Relaxed surfaces of NbNi3 (P21/m)

Miller indices refer to the conventional cell with roughly a = 4.5 Å, b = 5.1 Å, c = 8.6 Å, beta = 100.9°. A slab's termination, or an adsorbate's site, needn't be the most stable one. Unless it was free, the lattice is the bulk crystal's, which may come from another functional.

A (001) slab (4 Nb and 12 Ni atoms), relaxed in RPBE:
16
Lattice="4.5787 0 0 0 5.1697 0 0 0 21.2438" pbc="T T F"
Ni 2.998 2.638 7.449
Ni 0.7 3.877 7.421
Ni 2.998 5.117 7.449
Nb 0.773 1.292 7.506
Ni 2.274 1.292 9.538
Nb 2.163 3.877 9.53
Ni 4.505 0.006 9.558
Ni 4.505 2.579 9.558
Nb 0.779 1.292 11.714
Ni 3.016 2.591 11.686
Ni 0.668 3.877 11.705
Ni 3.016 5.164 11.686
Nb 2.169 3.877 13.737
Ni 4.523 0.053 13.795
Ni 2.242 1.292 13.823
Ni 4.523 2.532 13.795

A (001) slab with C added as an adsorbate (1 C, 8 Nb and 24 Ni atoms), relaxed in RPBE with the first 16 atoms held:
33
Lattice="4.5787 5.1697 0 -4.5787 5.1697 0 0 0 21.2438" pbc="T T F"
Ni -1.58 2.638 6.199
Ni 0.7 3.877 6.171
Ni -1.58 5.117 6.199
Ni 2.998 5.117 6.199
Ni -1.58 7.807 6.199
Ni 0.7 9.047 6.171
Nb 0.773 1.292 6.256
Nb 0.773 6.462 6.256
Ni -0.074 2.579 8.308
Nb -2.416 3.877 8.28
Nb 2.163 3.877 8.28
Ni -0.074 5.176 8.308
Ni 4.505 5.176 8.308
Ni -2.304 6.462 8.288
Ni 2.274 6.462 8.288
Ni -0.074 7.748 8.308
Nb 0.803 1.273 10.44
Ni -1.528 2.583 10.435
Ni -1.528 5.171 10.435
Nb 0.803 6.481 10.44
Ni 0.688 9.047 10.422
Ni 0.686 3.877 10.493
Ni 3.021 5.152 10.461
Ni -1.557 7.772 10.461
Nb -2.272 3.877 12.501
Ni -0.053 7.841 12.526
Ni -0.053 10.254 12.526
Nb 2.046 3.877 12.575
Ni 2.224 6.442 12.553
Ni -2.355 6.482 12.553
Ni -0.105 2.203 12.656
Ni -0.105 5.552 12.656
C -0.13 3.877 13.219

A (001) slab with C added as an adsorbate (1 C, 8 Nb and 24 Ni atoms), relaxed in RPBE with the first 16 atoms held:
33
Lattice="4.5787 5.1697 0 -4.5787 5.1697 0 0 0 21.2438" pbc="T T F"
Ni -1.58 2.638 6.199
Ni 0.7 3.877 6.171
Ni -1.58 5.117 6.199
Ni 2.998 5.117 6.199
Ni -1.58 7.807 6.199
Ni 0.7 9.047 6.171
Nb 0.773 1.292 6.256
Nb 0.773 6.462 6.256
Ni -0.074 2.579 8.308
Nb -2.416 3.877 8.28
Nb 2.163 3.877 8.28
Ni -0.074 5.176 8.308
Ni 4.505 5.176 8.308
Ni -2.304 6.462 8.288
Ni 2.274 6.462 8.288
Ni -0.074 7.748 8.308
Ni -1.566 2.559 10.414
Ni -1.535 5.114 10.443
Nb 0.778 6.456 10.449
Ni -1.547 7.762 10.447
Nb 0.813 1.289 10.455
Ni 0.728 3.869 10.457
Ni 3.055 5.148 10.493
Ni 0.67 9.066 10.458
Ni -0.321 2.754 12.5
Nb -2.509 3.851 12.519
Ni 0.074 5.203 12.542
Nb 2.14 3.758 12.575
Ni -2.018 6.314 12.595
Ni 2.218 6.452 12.561
Ni -0.045 7.753 12.566
Ni 0.018 0.241 12.697
C 1.039 1.839 13.197

A (001) slab with C added as an adsorbate (1 C, 8 Nb and 24 Ni atoms), relaxed in RPBE with the first 16 atoms held:
33
Lattice="4.5787 5.1697 0 -4.5787 5.1697 0 0 0 21.2438" pbc="T T F"
Ni -1.58 2.638 6.199
Ni 0.7 3.877 6.171
Ni -1.58 5.117 6.199
Ni 2.998 5.117 6.199
Ni -1.58 7.807 6.199
Ni 0.7 9.047 6.171
Nb 0.773 1.292 6.256
Nb 0.773 6.462 6.256
Ni -0.074 2.579 8.308
Nb -2.416 3.877 8.28
Nb 2.163 3.877 8.28
Ni -0.074 5.176 8.308
Ni 4.505 5.176 8.308
Ni -2.304 6.462 8.288
Ni 2.274 6.462 8.288
Ni -0.074 7.748 8.308
Ni -1.529 2.627 10.415
Ni 3.05 5.123 10.416
Nb 0.774 1.292 10.47
Ni 0.698 3.897 10.457
Ni -1.553 5.172 10.475
Nb 0.822 6.461 10.474
Ni -1.556 7.747 10.468
Ni 0.702 9.029 10.456
Nb -2.447 3.758 12.546
Nb 2.131 3.977 12.542
Ni 2.763 6.453 12.502
Ni 0.061 2.66 12.587
Ni -4.508 5.099 12.587
Ni -0.188 5.196 12.595
Ni -2.384 6.461 12.561
Ni -0.217 7.757 12.582
C 1.054 6.506 13.012

A (001) slab (8 Nb and 24 Ni atoms), relaxed in RPBE with the first 16 atoms held:
32
Lattice="4.5787 5.1697 0 -4.5787 5.1697 0 0 0 21.2438" pbc="T T F"
Ni -1.58 2.638 6.199
Ni 0.7 3.877 6.171
Ni -1.58 5.117 6.199
Ni 2.998 5.117 6.199
Ni -1.58 7.807 6.199
Ni 0.7 9.047 6.171
Nb 0.773 1.292 6.256
Nb 0.773 6.462 6.256
Ni -0.074 2.579 8.308
Nb -2.416 3.877 8.28
Nb 2.163 3.877 8.28
Ni -0.074 5.176 8.308
Ni 4.505 5.176 8.308
Ni -2.304 6.462 8.288
Ni 2.274 6.462 8.288
Ni -0.074 7.748 8.308
Ni -1.564 2.591 10.436
Ni -1.564 5.163 10.436
Ni 3.015 5.163 10.436
Ni -1.564 7.761 10.436
Nb 0.777 1.292 10.466
Ni 0.668 3.877 10.458
Nb 0.777 6.463 10.466
Ni 0.666 9.047 10.456
Ni -0.059 2.53 12.546
Nb -2.412 3.877 12.486
Nb 2.164 3.877 12.486
Ni -0.059 5.224 12.546
Ni 4.52 5.224 12.547
Ni -0.058 7.701 12.547
Ni -2.343 6.463 12.576
Ni 2.236 6.461 12.576

A (001) slab with O added as an adsorbate (8 Nb, 24 Ni and 1 O atoms), relaxed in RPBE with the first 16 atoms held:
33
Lattice="4.5787 5.1697 0 -4.5787 5.1697 0 0 0 21.2438" pbc="T T F"
Ni -1.58 2.638 6.199
Ni 0.7 3.877 6.171
Ni -1.58 5.117 6.199
Ni 2.998 5.117 6.199
Ni -1.58 7.807 6.199
Ni 0.7 9.047 6.171
Nb 0.773 1.292 6.256
Nb 0.773 6.462 6.256
Ni -0.074 2.579 8.308
Nb -2.416 3.877 8.28
Nb 2.163 3.877 8.28
Ni -0.074 5.176 8.308
Ni 4.505 5.176 8.308
Ni -2.304 6.462 8.288
Ni 2.274 6.462 8.288
Ni -0.074 7.748 8.308
Nb 0.777 1.293 10.446
Nb 0.774 6.469 10.446
Ni -1.552 7.743 10.382
Ni 0.662 9.046 10.44
Ni -1.565 2.569 10.468
Ni 0.68 3.89 10.458
Ni 3.001 5.146 10.452
Ni -1.535 5.165 10.462
Ni -0.03 0.052 12.521
Ni -0.062 2.508 12.507
Nb -2.42 3.907 12.468
Ni -0.134 7.777 12.499
Nb 2.132 3.86 12.58
Ni -0.14 5.26 12.64
Ni -2.358 6.479 12.567
Ni 2.22 6.552 12.644
O 1.442 5.184 13.792

A (001) slab with O added as an adsorbate (8 Nb, 24 Ni and 1 O atoms), relaxed in RPBE with the first 16 atoms held:
33
Lattice="4.5787 5.1697 0 -4.5787 5.1697 0 0 0 21.2438" pbc="T T F"
Ni -1.58 2.638 6.199
Ni 0.7 3.877 6.171
Ni -1.58 5.117 6.199
Ni 2.998 5.117 6.199
Ni -1.58 7.807 6.199
Ni 0.7 9.047 6.171
Nb 0.773 1.292 6.256
Nb 0.773 6.462 6.256
Ni -0.074 2.579 8.308
Nb -2.416 3.877 8.28
Nb 2.163 3.877 8.28
Ni -0.074 5.176 8.308
Ni 4.505 5.176 8.308
Ni -2.304 6.462 8.288
Ni 2.274 6.462 8.288
Ni -0.074 7.748 8.308
Ni -1.556 2.576 10.411
Ni -1.566 5.125 10.436
Ni 3.016 5.157 10.412
Ni -1.552 7.736 10.443
Ni 0.64 9.037 10.427
Nb 0.793 1.282 10.469
Ni 0.649 3.887 10.45
Nb 0.769 6.456 10.478
Ni -0.055 2.49 12.497
Nb 2.169 3.864 12.46
Ni 4.463 5.181 12.503
Ni -0.014 7.723 12.544
Nb -2.396 3.849 12.58
Ni -2.307 6.534 12.64
Ni 2.242 6.456 12.556
Ni 0.017 5.172 12.654
O -1.587 5.048 13.796

A (001) slab with O added as an adsorbate (8 Nb, 24 Ni and 1 O atoms), relaxed in RPBE with the first 16 atoms held:
33
Lattice="4.5787 5.1697 0 -4.5787 5.1697 0 0 0 21.2438" pbc="T T F"
Ni -1.58 2.638 6.199
Ni 0.7 3.877 6.171
Ni -1.58 5.117 6.199
Ni 2.998 5.117 6.199
Ni -1.58 7.807 6.199
Ni 0.7 9.047 6.171
Nb 0.773 1.292 6.256
Nb 0.773 6.462 6.256
Ni -0.074 2.579 8.308
Nb -2.416 3.877 8.28
Nb 2.163 3.877 8.28
Ni -0.074 5.176 8.308
Ni 4.505 5.176 8.308
Ni -2.304 6.462 8.288
Ni 2.274 6.462 8.288
Ni -0.074 7.748 8.308
Ni -1.551 2.581 10.414
Ni 0.619 3.877 10.401
Ni -1.551 5.174 10.414
Ni 3.036 5.158 10.446
Ni -1.543 7.767 10.446
Nb 0.773 1.295 10.48
Nb 0.773 6.46 10.48
Ni 0.681 9.047 10.472
Nb -2.309 3.877 12.441
Ni -2.326 6.435 12.524
Ni 2.252 6.489 12.524
Ni -0.024 2.54 12.558
Nb 2.222 3.877 12.552
Ni -0.024 5.215 12.558
Ni 0.055 0.067 12.705
Ni 0.055 7.688 12.705
O -0.96 9.047 13.804

A (100) slab (8 Nb and 24 Ni atoms), relaxed in RPBE:
32
Lattice="5.1697 0 0 0 8.7319 0 0 0 22.737" pbc="T T F"
Ni 2.619 3.12 7.468
Ni 5.135 3.12 7.468
Ni 3.877 0.882 7.83
Nb 1.292 0.955 7.966
Ni 2.618 7.409 8.258
Ni 5.136 7.409 8.258
Ni 3.877 5.181 8.413
Nb 1.292 5.104 8.573
Nb 3.877 2.772 9.59
Ni 1.292 2.737 9.77
Ni 2.59 0.496 10.103
Ni 5.165 0.496 10.103
Nb 3.877 6.927 10.389
Ni 1.292 6.957 10.409
Ni 0.027 4.712 10.808
Ni 2.558 4.712 10.808
Ni 2.612 2.304 11.929
Ni 5.142 2.304 11.929
Nb 1.292 0.088 12.348
Ni 3.877 0.058 12.328
Ni 0.005 6.52 12.634
Ni 2.58 6.52 12.634
Ni 3.877 4.279 12.967
Nb 1.292 4.244 13.147
Nb 3.877 1.911 14.164
Ni 1.292 1.834 14.324
Ni 0.034 8.338 14.479
Ni 2.551 8.338 14.479
Nb 3.877 6.061 14.771
Ni 1.292 6.134 14.907
Ni 0.035 3.896 15.269
Ni 2.55 3.896 15.269

A (100) slab with C added as an adsorbate (1 C, 16 Nb and 48 Ni atoms), relaxed in RPBE with the first 32 atoms held:
65
Lattice="5.1697 8.7319 0 -5.1697 8.7319 0 0 0 22.737" pbc="T T F"
Ni -0.035 3.12 6.218
Ni -2.55 11.852 6.218
Ni -0.035 11.852 6.218
Ni 2.619 11.852 6.218
Ni -1.292 9.614 6.58
Ni 3.877 9.614 6.58
Nb -3.877 9.687 6.716
Nb 1.292 9.687 6.716
Ni -2.551 7.409 7.008
Ni -0.034 7.409 7.008
Ni 2.618 7.409 7.008
Ni -0.034 16.141 7.008
Ni -1.292 5.181 7.163
Ni -1.292 13.913 7.163
Nb 1.292 5.104 7.323
Nb 1.292 13.836 7.323
Nb -1.292 2.772 8.34
Nb -1.292 11.503 8.34
Ni 1.292 2.737 8.52
Ni 1.292 11.469 8.52
Ni -0.005 0.496 8.853
Ni -2.58 9.227 8.853
Ni -0.005 9.227 8.853
Ni 2.59 9.227 8.853
Nb -1.292 6.927 9.139
Nb 3.877 6.927 9.139
Ni -3.877 6.957 9.159
Ni 1.292 6.957 9.159
Ni -2.612 4.712 9.558
Ni 0.027 4.712 9.558
Ni 2.558 4.712 9.558
Ni 0.027 13.444 9.558
Ni -0.023 2.31 10.678
Ni -2.572 11.028 10.677
Ni -0.013 11.028 10.677
Ni 2.608 11.042 10.678
Nb -3.875 8.825 11.102
Ni -1.292 8.77 11.065
Nb 1.29 8.825 11.102
Ni 3.877 8.787 11.07
Ni -2.598 6.519 11.379
Ni 0.013 6.519 11.379
Ni 2.574 6.529 11.398
Ni 0.011 15.261 11.398
Ni -1.292 13.045 11.621
Ni -1.292 4.293 11.704
Nb 1.292 4.244 11.937
Nb 1.293 12.976 11.937
Nb -1.292 10.642 12.908
Nb 3.877 10.634 12.9
Ni -3.892 10.587 13.079
Ni 1.307 10.587 13.079
Ni 2.548 8.342 13.227
Ni -2.623 8.357 13.242
Ni 0.038 8.357 13.242
Ni 0.037 17.074 13.227
Nb -1.292 6.114 13.501
C -1.292 12.668 13.514
Nb -1.292 14.807 13.566
Ni 1.27 6.154 13.673
Ni 1.315 14.886 13.673
Ni -0.06 3.913 14.008
Ni 2.645 12.644 14.008
Ni 2.253 3.949 14.358
Ni 0.332 12.681 14.358

A (100) slab with C added as an adsorbate (1 C, 16 Nb and 48 Ni atoms), relaxed in RPBE with the first 32 atoms held:
65
Lattice="5.1697 8.7319 0 -5.1697 8.7319 0 0 0 22.737" pbc="T T F"
Ni -0.035 3.12 6.218
Ni -2.55 11.852 6.218
Ni -0.035 11.852 6.218
Ni 2.619 11.852 6.218
Ni -1.292 9.614 6.58
Ni 3.877 9.614 6.58
Nb -3.877 9.687 6.716
Nb 1.292 9.687 6.716
Ni -2.551 7.409 7.008
Ni -0.034 7.409 7.008
Ni 2.618 7.409 7.008
Ni -0.034 16.141 7.008
Ni -1.292 5.181 7.163
Ni -1.292 13.913 7.163
Nb 1.292 5.104 7.323
Nb 1.292 13.836 7.323
Nb -1.292 2.772 8.34
Nb -1.292 11.503 8.34
Ni 1.292 2.737 8.52
Ni 1.292 11.469 8.52
Ni -0.005 0.496 8.853
Ni -2.58 9.227 8.853
Ni -0.005 9.227 8.853
Ni 2.59 9.227 8.853
Nb -1.292 6.927 9.139
Nb 3.877 6.927 9.139
Ni -3.877 6.957 9.159
Ni 1.292 6.957 9.159
Ni -2.612 4.712 9.558
Ni 0.027 4.712 9.558
Ni 2.558 4.712 9.558
Ni 0.027 13.444 9.558
Ni -0.018 2.287 10.687
Ni -2.567 11.019 10.687
Ni -0.016 11.055 10.676
Ni 2.601 11.054 10.676
Ni -1.281 8.811 11.038
Ni 3.866 8.811 11.038
Nb -3.877 8.793 11.137
Nb 1.292 8.817 11.067
Ni -2.567 6.525 11.382
Ni 0.009 6.501 11.39
Ni 2.576 6.501 11.39
Ni -0.018 15.257 11.382
Ni -1.285 4.266 11.694
Ni -1.3 12.998 11.694
Nb 1.292 4.205 11.936
Nb 1.292 13.021 11.927
Nb -1.245 10.663 12.913
Nb 3.83 10.663 12.913
Ni 1.292 10.597 13.038
Ni -2.258 8.278 13.224
Ni 0.12 8.312 13.204
Ni 2.465 8.312 13.204
Ni 4.843 8.278 13.224
Ni -3.877 10.259 13.38
Nb -1.243 5.957 13.546
Nb -1.342 14.689 13.546
Ni 1.292 6.078 13.672
Ni 1.292 15.15 13.761
C -3.877 8.379 13.911
Ni 0.047 3.788 14.047
Ni -2.632 12.52 14.047
Ni 0.052 12.652 14.045
Ni 2.533 12.652 14.045

A (100) slab with C added as an adsorbate (1 C, 16 Nb and 48 Ni atoms), relaxed in RPBE with the first 32 atoms held:
65
Lattice="5.1697 8.7319 0 -5.1697 8.7319 0 0 0 22.737" pbc="T T F"
Ni -0.035 3.12 6.218
Ni -2.55 11.852 6.218
Ni -0.035 11.852 6.218
Ni 2.619 11.852 6.218
Ni -1.292 9.614 6.58
Ni 3.877 9.614 6.58
Nb -3.877 9.687 6.716
Nb 1.292 9.687 6.716
Ni -2.551 7.409 7.008
Ni -0.034 7.409 7.008
Ni 2.618 7.409 7.008
Ni -0.034 16.141 7.008
Ni -1.292 5.181 7.163
Ni -1.292 13.913 7.163
Nb 1.292 5.104 7.323
Nb 1.292 13.836 7.323
Nb -1.292 2.772 8.34
Nb -1.292 11.503 8.34
Ni 1.292 2.737 8.52
Ni 1.292 11.469 8.52
Ni -0.005 0.496 8.853
Ni -2.58 9.227 8.853
Ni -0.005 9.227 8.853
Ni 2.59 9.227 8.853
Nb -1.292 6.927 9.139
Nb 3.877 6.927 9.139
Ni -3.877 6.957 9.159
Ni 1.292 6.957 9.159
Ni -2.612 4.712 9.558
Ni 0.027 4.712 9.558
Ni 2.558 4.712 9.558
Ni 0.027 13.444 9.558
Ni -0.028 2.324 10.665
Ni -2.548 11.014 10.699
Ni -0.037 11.014 10.699
Ni 2.613 11.056 10.665
Ni 3.877 8.811 11.034
Nb -3.902 8.839 11.063
Nb 1.317 8.839 11.063
Ni -1.292 8.753 11.16
Ni -2.618 6.527 11.398
Ni 0.033 6.527 11.398
Ni 2.591 6.521 11.382
Ni -0.006 15.253 11.382
Ni -1.292 4.315 11.717
Ni -1.292 12.978 11.722
Nb 1.297 4.239 11.899
Nb 1.288 12.971 11.899
Nb 3.877 10.686 12.893
Nb -1.292 10.545 13.039
Ni -3.928 10.586 13.033
Ni 1.343 10.586 13.033
Ni 2.67 8.336 13.192
Ni -0.085 17.068 13.192
Ni -2.956 8.271 13.337
Ni 0.371 8.271 13.337
Nb -1.292 6.203 13.521
Nb -1.292 14.726 13.521
Ni 1.364 6.075 13.679
Ni 1.221 14.807 13.679
C -1.292 8.486 13.889
Ni 0.012 3.951 14.025
Ni -2.627 12.566 14.03
Ni 0.042 12.566 14.03
Ni 2.573 12.683 14.025

A (100) slab (16 Nb and 48 Ni atoms), relaxed in RPBE with the first 32 atoms held:
64
Lattice="5.1697 8.7319 0 -5.1697 8.7319 0 0 0 22.737" pbc="T T F"
Ni -0.035 3.12 6.218
Ni -2.55 11.852 6.218
Ni -0.035 11.852 6.218
Ni 2.619 11.852 6.218
Ni -1.292 9.614 6.58
Ni 3.877 9.614 6.58
Nb -3.877 9.687 6.716
Nb 1.292 9.687 6.716
Ni -2.551 7.409 7.008
Ni -0.034 7.409 7.008
Ni 2.618 7.409 7.008
Ni -0.034 16.141 7.008
Ni -1.292 5.181 7.163
Ni -1.292 13.913 7.163
Nb 1.292 5.104 7.323
Nb 1.292 13.836 7.323
Nb -1.292 2.772 8.34
Nb -1.292 11.503 8.34
Ni 1.292 2.737 8.52
Ni 1.292 11.469 8.52
Ni -0.005 0.496 8.853
Ni -2.58 9.227 8.853
Ni -0.005 9.227 8.853
Ni 2.59 9.227 8.853
Nb -1.292 6.927 9.139
Nb 3.877 6.927 9.139
Ni -3.877 6.957 9.159
Ni 1.292 6.957 9.159
Ni -2.612 4.712 9.558
Ni 0.027 4.712 9.558
Ni 2.558 4.712 9.558
Ni 0.027 13.444 9.558
Ni -0.027 2.301 10.68
Ni -2.558 11.033 10.679
Ni -0.027 11.033 10.679
Ni 2.612 11.033 10.68
Nb -3.877 8.818 11.101
Ni -1.292 8.789 11.079
Nb 1.292 8.818 11.101
Ni 3.877 8.788 11.08
Ni -2.59 6.518 11.385
Ni 0.005 6.518 11.385
Ni 2.58 6.518 11.385
Ni 0.005 15.249 11.385
Ni -1.292 4.277 11.717
Ni -1.292 13.008 11.716
Nb 1.292 4.24 11.898
Nb 1.293 12.972 11.898
Nb -1.292 10.64 12.916
Nb 3.877 10.64 12.916
Ni -3.877 10.563 13.077
Ni 1.292 10.563 13.077
Ni -2.619 8.336 13.232
Ni 0.034 8.336 13.232
Ni 2.551 8.336 13.232
Ni 0.034 17.068 13.232
Nb -1.292 6.058 13.52
Nb -1.292 14.788 13.519
Ni 1.292 6.127 13.657
Ni 1.293 14.859 13.657
Ni 0.035 3.892 14.02
Ni -2.62 12.624 14.02
Ni 0.035 12.624 14.02
Ni 2.55 12.624 14.02

A (100) slab with O added as an adsorbate (16 Nb, 48 Ni and 1 O atoms), relaxed in RPBE with the first 32 atoms held:
65
Lattice="5.1697 8.7319 0 -5.1697 8.7319 0 0 0 22.737" pbc="T T F"
Ni -0.035 3.12 6.218
Ni -2.55 11.852 6.218
Ni -0.035 11.852 6.218
Ni 2.619 11.852 6.218
Ni -1.292 9.614 6.58
Ni 3.877 9.614 6.58
Nb -3.877 9.687 6.716
Nb 1.292 9.687 6.716
Ni -2.551 7.409 7.008
Ni -0.034 7.409 7.008
Ni 2.618 7.409 7.008
Ni -0.034 16.141 7.008
Ni -1.292 5.181 7.163
Ni -1.292 13.913 7.163
Nb 1.292 5.104 7.323
Nb 1.292 13.836 7.323
Nb -1.292 2.772 8.34
Nb -1.292 11.503 8.34
Ni 1.292 2.737 8.52
Ni 1.292 11.469 8.52
Ni -0.005 0.496 8.853
Ni -2.58 9.227 8.853
Ni -0.005 9.227 8.853
Ni 2.59 9.227 8.853
Nb -1.292 6.927 9.139
Nb 3.877 6.927 9.139
Ni -3.877 6.957 9.159
Ni 1.292 6.957 9.159
Ni -2.612 4.712 9.558
Ni 0.027 4.712 9.558
Ni 2.558 4.712 9.558
Ni 0.027 13.444 9.558
Ni -0.025 2.306 10.687
Ni -2.553 11.047 10.698
Ni -0.032 11.047 10.698
Ni 2.609 11.038 10.687
Ni -1.292 8.784 11.047
Nb -3.869 8.819 11.087
Nb 1.284 8.819 11.087
Ni 3.877 8.792 11.075
Ni -2.596 6.508 11.381
Ni 0.011 6.508 11.381
Ni 2.577 6.514 11.369
Ni 0.008 15.246 11.369
Ni -1.292 4.283 11.715
Ni -1.292 13.021 11.709
Nb 1.3 4.245 11.912
Nb 1.285 12.977 11.912
Nb 3.877 10.644 12.911
Ni -3.897 10.558 13.014
Ni 1.312 10.558 13.014
Nb -1.292 10.605 13.074
Ni -2.62 8.336 13.221
Ni 0.035 8.336 13.221
Ni 2.541 8.344 13.233
Ni 0.044 17.076 13.233
Nb -1.292 6.083 13.502
Nb -1.292 14.878 13.482
Ni 1.304 6.111 13.662
Ni 1.281 14.843 13.662
Ni 0.016 3.922 14.031
Ni 2.569 12.654 14.031
Ni -2.63 12.732 14.179
Ni 0.045 12.732 14.179
O -1.292 11.487 14.779

A (100) slab with O added as an adsorbate (16 Nb, 48 Ni and 1 O atoms), relaxed in RPBE with the first 32 atoms held:
65
Lattice="5.1697 8.7319 0 -5.1697 8.7319 0 0 0 22.737" pbc="T T F"
Ni -0.035 3.12 6.218
Ni -2.55 11.852 6.218
Ni -0.035 11.852 6.218
Ni 2.619 11.852 6.218
Ni -1.292 9.614 6.58
Ni 3.877 9.614 6.58
Nb -3.877 9.687 6.716
Nb 1.292 9.687 6.716
Ni -2.551 7.409 7.008
Ni -0.034 7.409 7.008
Ni 2.618 7.409 7.008
Ni -0.034 16.141 7.008
Ni -1.292 5.181 7.163
Ni -1.292 13.913 7.163
Nb 1.292 5.104 7.323
Nb 1.292 13.836 7.323
Nb -1.292 2.772 8.34
Nb -1.292 11.503 8.34
Ni 1.292 2.737 8.52
Ni 1.292 11.469 8.52
Ni -0.005 0.496 8.853
Ni -2.58 9.227 8.853
Ni -0.005 9.227 8.853
Ni 2.59 9.227 8.853
Nb -1.292 6.927 9.139
Nb 3.877 6.927 9.139
Ni -3.877 6.957 9.159
Ni 1.292 6.957 9.159
Ni -2.612 4.712 9.558
Ni 0.027 4.712 9.558
Ni 2.558 4.712 9.558
Ni 0.027 13.444 9.558
Ni -0.024 2.307 10.687
Ni -2.557 11.047 10.683
Ni -0.028 11.047 10.683
Ni 2.609 11.039 10.687
Nb -3.879 8.822 11.103
Ni -1.292 8.792 11.058
Nb 1.294 8.822 11.103
Ni 3.877 8.788 11.085
Ni -2.59 6.518 11.379
Ni 0.005 6.518 11.379
Ni 2.567 6.517 11.373
Ni 0.018 15.249 11.373
Ni -1.292 4.288 11.707
Ni -1.292 13.036 11.711
Nb 1.3 4.241 11.916
Nb 1.284 12.973 11.916
Nb -1.292 10.626 12.895
Nb 3.877 10.656 12.919
Ni -3.864 10.607 13.113
Ni 1.279 10.607 13.114
Ni -2.61 8.365 13.223
Ni 0.025 8.365 13.223
Ni 2.546 8.376 13.243
Ni 0.039 17.108 13.242
Nb -1.292 6.074 13.509
Ni 1.257 6.18 13.602
Nb -1.292 14.844 13.597
Ni 1.328 14.911 13.602
Ni 0.02 3.888 14.037
Ni 2.564 12.62 14.037
Ni -2.604 12.554 14.141
Ni 0.019 12.554 14.141
O -1.293 13.634 15.091
